Relaxed structures: R-3c RhF3(10-14) on I4/mmm CaO2(001)

2 cells of RhF3(10-14) on 6 of CaO2(001), with [1-210] along [110]; the film is strained by −3.3% and −4.3% in the plane and +3.7% along its normal. The learned potential PET-MAD placed the film on the substrate, for up to three pairs of terminations. DFT then relaxed up to 6 Å on each side of the interface, with the rest of the substrate held and the rest of the film rigid, and the same atoms of each slab alone.

The interface (36 Ca, 108 F, 72 O and 36 Rh atoms), relaxed in r2SCAN+rVV10:
252
Lattice="3.2731 3.2731 0 -9.8194 9.8194 0 0 0 60.48" pbc="T T F"
O -0.002 3.264 7.756
O -3.276 6.537 7.756
O -0.002 6.537 7.756
O -6.549 9.81 7.756
O -3.276 9.81 7.756
O -6.549 13.084 7.756
Ca -1.639 4.902 8.579
Ca 1.634 4.902 8.579
Ca -4.912 8.175 8.579
Ca -1.639 8.176 8.579
Ca -8.185 11.449 8.579
Ca -4.912 11.449 8.579
O 0 3.267 9.265
O -3.273 6.54 9.265
O 0 6.54 9.265
O -6.546 9.813 9.265
O -3.273 9.813 9.265
O -6.546 13.086 9.265
O 1.622 1.641 11.118
O -1.651 4.914 11.118
O 1.622 4.914 11.118
O -4.924 8.188 11.118
O -1.651 8.188 11.118
O -4.924 11.461 11.118
Ca -0.01 3.274 11.88
Ca 3.264 3.274 11.88
Ca -3.283 6.547 11.88
Ca -0.01 6.547 11.88
Ca -6.556 9.82 11.88
Ca -3.283 9.82 11.88
O -1.637 1.637 12.616
O 1.637 1.637 12.616
O -4.91 4.91 12.616
O -1.637 4.91 12.616
O -8.183 8.183 12.616
O -4.91 8.183 12.616
O 0 0 14.429
O -3.273 3.273 14.429
O 0 3.273 14.429
O -6.546 6.546 14.429
O -3.273 6.546 14.429
O -6.546 9.819 14.429
Ca -1.637 1.637 15.181
Ca 1.637 1.637 15.181
Ca -4.91 4.91 15.181
Ca -1.637 4.91 15.181
Ca -8.183 8.183 15.181
Ca -4.91 8.183 15.181
O 0 0 15.933
O -3.273 3.273 15.933
O 0 3.273 15.933
O -6.546 6.546 15.933
O -3.273 6.546 15.933
O -6.546 9.819 15.933
O -1.637 1.637 17.746
O 1.637 1.637 17.746
O -4.91 4.91 17.746
O -1.637 4.91 17.746
O -8.183 8.183 17.746
O -4.91 8.183 17.746
Ca 0 0 18.498
Ca -3.273 3.273 18.498
Ca 0 3.273 18.498
Ca -6.546 6.546 18.498
Ca -3.273 6.546 18.498
Ca -6.546 9.819 18.498
O -1.637 1.637 19.249
O 1.637 1.637 19.249
O -4.91 4.91 19.249
O -1.637 4.91 19.249
O -8.183 8.183 19.249
O -4.91 8.183 19.249
O 0 0 21.063
O -3.273 3.273 21.063
O 0 3.273 21.063
O -6.546 6.546 21.063
O -3.273 6.546 21.063
O -6.546 9.819 21.063
Ca -4.907 4.912 21.536
Ca -4.899 11.434 21.849
Ca 1.63 1.629 21.867
Ca -1.611 4.928 21.936
Ca 1.618 4.918 21.865
Ca -4.892 8.204 21.946
O -0.018 3.275 22.548
O -3.29 6.542 22.549
O -6.537 9.791 22.549
O -6.546 13.076 22.541
O -3.321 3.397 22.559
O -6.434 6.493 22.562
O 1.813 4.715 24.288
O -5.112 11.633 24.3
O 1.604 1.639 24.41
O -1.345 5.278 24.366
O -4.57 8.471 24.439
Ca -3.389 6.4 24.83
Ca -0.137 3.257 24.969
Ca -6.588 9.7 24.962
Ca 3.193 3.194 25.423
O -2.101 4.635 25.475
O -5.155 7.64 25.527
O 1.531 4.842 25.716
O -4.971 11.333 25.727
O -8.254 11.35 25.871
O -1.966 7.981 26.039
Ca -0.251 6.236 26.216
Ca -3.626 9.573 26.253
O -2.284 7.153 27.206
F -5.659 9.377 27.41
F -0.291 4.295 27.535
F -6.525 12.87 27.675
F -2.893 3.515 28.266
F -3.326 9.47 28.687
Rh -2.651 7.571 29.027
Rh -5.197 10.164 29.145
F 1.756 4.681 29.206
Rh 2.238 2.785 29.266
Rh -0.139 5.208 29.263
F -2.024 5.733 29.28
F -7.065 10.716 29.296
F -4.416 5.145 30.057
F -5.8 8.481 30.091
F -0.776 3.577 30.181
F -9.248 9.912 30.183
F -3.472 7.498 30.917
F 1.353 2.575 31.039
F -0.012 6.129 31.016
F -4.898 10.943 30.969
Rh -1.645 3.407 31.938
F -2.25 5.269 31.927
Rh -4.112 5.881 31.887
F -5.978 6.449 31.873
Rh -6.566 8.302 31.91
F -7.168 10.163 31.949
Rh 0.787 0.936 31.953
F -1.068 1.535 31.952
F -0.016 4.006 32.868
F -1.455 7.538 32.852
F -4.939 8.92 32.855
F -6.349 12.393 32.865
F 1.024 1.754 33.719
F -2.451 3.171 33.718
F -3.885 6.663 33.719
F -7.361 8.08 33.718
Rh 0.198 4.826 34.647
F -1.66 5.425 34.64
Rh -2.256 7.28 34.647
Rh -4.712 9.735 34.647
F -6.57 10.335 34.64
Rh -7.166 12.189 34.647
F 2.055 4.225 34.652
F -2.854 9.134 34.652
F -0.424 3.207 35.579
F -3.902 4.624 35.576
F -5.333 8.116 35.579
F -8.811 9.534 35.576
F 1.867 2.125 36.447
F 0.434 5.618 36.449
F -3.042 7.035 36.447
F -4.476 10.527 36.449
F -0.614 1.106 37.37
Rh -1.21 2.961 37.377
F -1.809 4.816 37.382
Rh -3.666 5.416 37.377
F -5.524 6.016 37.37
Rh -6.12 7.87 37.377
F -6.718 9.725 37.382
Rh -8.576 10.326 37.377
F 0.417 3.579 38.306
F -1.014 7.07 38.309
F -4.493 8.488 38.306
F -5.924 11.98 38.309
F -1.996 2.716 39.177
F -3.43 6.208 39.178
F -6.906 7.625 39.177
F -8.34 11.118 39.178
F 2.51 3.77 40.112
Rh 0.653 4.371 40.107
F -1.205 4.97 40.1
Rh -1.801 6.825 40.107
F -2.4 8.68 40.112
Rh -4.257 9.28 40.107
F -6.115 9.88 40.1
Rh -6.711 11.735 40.107
F 0.031 2.752 41.038
F -3.447 4.169 41.036
F -4.878 7.661 41.038
F -8.357 9.079 41.036
F 0.888 5.163 41.908
F -2.587 6.58 41.907
F -4.021 10.072 41.908
F -7.497 11.489 41.907
F -0.159 0.651 42.83
Rh -0.756 2.506 42.837
F -1.354 4.361 42.842
Rh -3.211 4.962 42.837
F -5.069 5.561 42.83
Rh -5.665 7.416 42.837
F -6.264 9.27 42.842
Rh -8.121 9.871 42.837
F 0.872 3.124 43.766
F -0.56 6.616 43.768
F -4.038 8.033 43.766
F -5.469 11.525 43.768
F -1.542 2.261 44.637
F -2.976 5.754 44.638
F -6.451 7.171 44.637
F -7.885 10.663 44.638
F 2.965 3.315 45.572
Rh 1.108 3.916 45.567
F -0.75 4.515 45.56
Rh -1.347 6.37 45.567
F -1.945 8.225 45.572
Rh -3.802 8.826 45.567
F -5.66 9.425 45.56
Rh -6.256 11.28 45.567
F 0.486 2.297 46.498
F -2.992 3.714 46.496
F -4.423 7.206 46.498
F -7.902 8.624 46.496
F 1.331 4.723 47.352
F -2.152 6.142 47.352
F -3.579 9.633 47.352
F -7.062 11.052 47.352
Rh -0.312 2.047 48.292
F -0.895 3.913 48.303
Rh -2.753 4.514 48.292
F -4.622 5.098 48.299
Rh -5.222 6.956 48.292
F -5.804 8.823 48.303
Rh -7.662 9.424 48.292
F -9.531 10.007 48.299
F 1.282 2.62 49.277
F -0.061 6.191 49.271
F -3.627 7.53 49.277
F -4.971 11.101 49.271
F -1.121 1.845 50.093
F -2.554 5.311 50.099
F -6.031 6.755 50.093
F -7.464 10.221 50.099
Rh 1.434 3.583 51.068
F -0.45 4.147 51.118
Rh -1.019 6.04 51.067
F -1.583 7.923 51.119
Rh -3.476 8.493 51.068
F -5.36 9.057 51.118
Rh -5.929 10.95 51.067
F -6.493 12.832 51.119
F 1.639 4.502 52.677
F -1.953 5.832 52.668
F -3.271 9.412 52.677
F -6.863 10.741 52.668

The strained slab of R-3c RhF3(10-14) alone (108 F and 36 Rh atoms), relaxed in r2SCAN+rVV10:
144
Lattice="3.2731 3.2731 0 -9.8194 9.8194 0 0 0 38.4" pbc="T T F"
F -0.37 4.257 6.644
F -1.654 7.874 6.644
F -5.28 9.167 6.644
F -6.564 12.785 6.644
F 1.744 4.617 8.218
F -2.015 5.768 8.225
F -3.166 9.527 8.218
F -6.924 10.678 8.225
Rh 2.336 2.742 8.254
Rh -0.14 5.177 8.253
Rh -2.574 7.652 8.254
Rh -5.05 10.087 8.253
F -0.812 3.648 9.219
F -4.318 5.054 9.219
F -5.721 8.556 9.219
F -9.227 9.963 9.219
F 1.393 2.569 10.06
F 0.036 6.121 10.058
F -3.517 7.479 10.06
F -4.873 11.032 10.058
Rh 0.804 0.964 11.02
F -1.052 1.566 11.015
Rh -1.632 3.435 11.019
F -2.236 5.292 11.017
Rh -4.105 5.874 11.02
F -5.961 6.476 11.015
Rh -6.541 8.345 11.019
F -7.146 10.201 11.017
F 0 4.028 11.957
F -1.424 7.515 11.957
F -4.909 8.937 11.957
F -6.334 12.424 11.957
F 1.048 1.765 12.812
F -2.428 3.183 12.811
F -3.861 6.675 12.812
F -7.337 8.092 12.811
F 2.079 4.237 13.745
Rh 0.222 4.837 13.741
F -1.636 5.437 13.734
Rh -2.232 7.292 13.741
F -2.831 9.146 13.745
Rh -4.688 9.747 13.741
F -6.546 10.347 13.734
Rh -7.142 12.201 13.741
F -0.4 3.218 14.672
F -3.878 4.636 14.67
F -5.309 8.128 14.672
F -8.788 9.546 14.67
F 1.891 2.137 15.541
F 0.457 5.629 15.542
F -3.018 7.046 15.541
F -4.452 10.539 15.542
F -0.59 1.118 16.464
Rh -1.187 2.973 16.471
F -1.785 4.827 16.475
Rh -3.642 5.428 16.471
F -5.5 6.028 16.464
Rh -6.096 7.882 16.471
F -6.695 9.737 16.475
Rh -8.552 10.338 16.471
F 0.441 3.59 17.4
F -0.991 7.082 17.402
F -4.469 8.5 17.4
F -5.9 11.992 17.402
F -1.973 2.728 18.271
F -3.407 6.22 18.272
F -6.882 7.637 18.271
F -8.316 11.13 18.272
F 2.534 3.782 19.205
Rh 0.677 4.383 19.201
F -1.181 4.982 19.194
Rh -1.778 6.837 19.201
F -2.376 8.691 19.205
Rh -4.233 9.292 19.201
F -6.091 9.892 19.194
Rh -6.687 11.746 19.201
F 0.055 2.763 20.132
F -3.423 4.181 20.13
F -4.855 7.673 20.132
F -8.333 9.091 20.13
F 0.912 5.174 21.002
F -2.563 6.592 21.001
F -3.998 10.084 21.002
F -7.473 11.501 21.001
F -0.135 0.663 21.924
Rh -0.732 2.518 21.931
F -1.33 4.372 21.935
Rh -3.187 4.973 21.931
F -5.045 5.573 21.924
Rh -5.641 7.428 21.931
F -6.24 9.282 21.935
Rh -8.097 9.883 21.931
F 0.896 3.135 22.86
F -0.536 6.627 22.862
F -4.014 8.045 22.86
F -5.446 11.537 22.862
F -1.518 2.273 23.731
F -2.952 5.765 23.732
F -6.427 7.183 23.731
F -7.861 10.675 23.732
F 2.989 3.327 24.665
Rh 1.132 3.928 24.661
F -0.726 4.527 24.654
Rh -1.323 6.382 24.661
F -1.921 8.236 24.665
Rh -3.778 8.837 24.661
F -5.636 9.437 24.654
Rh -6.232 11.291 24.661
F 0.51 2.309 25.592
F -2.968 3.726 25.59
F -4.4 7.218 25.592
F -7.878 8.636 25.59
F 1.355 4.735 26.446
F -2.128 6.154 26.445
F -3.555 9.645 26.446
F -7.038 11.063 26.445
Rh -0.288 2.059 27.386
F -0.871 3.925 27.397
Rh -2.729 4.526 27.386
F -4.598 5.109 27.392
Rh -5.198 6.968 27.386
F -5.781 8.835 27.397
Rh -7.638 9.436 27.386
F -9.508 10.019 27.392
F 1.306 2.632 28.37
F -0.037 6.203 28.364
F -3.604 7.542 28.37
F -4.947 11.113 28.364
F -1.097 1.857 29.186
F -2.53 5.323 29.192
F -6.007 6.766 29.186
F -7.44 10.232 29.192
Rh 1.458 3.595 30.162
F -0.427 4.159 30.212
Rh -0.996 6.052 30.161
F -1.56 7.935 30.212
Rh -3.452 8.505 30.162
F -5.336 9.069 30.212
Rh -5.905 10.961 30.161
F -6.469 12.844 30.212
F 1.663 4.514 31.77
F -1.929 5.844 31.761
F -3.247 9.424 31.77
F -6.839 10.753 31.761
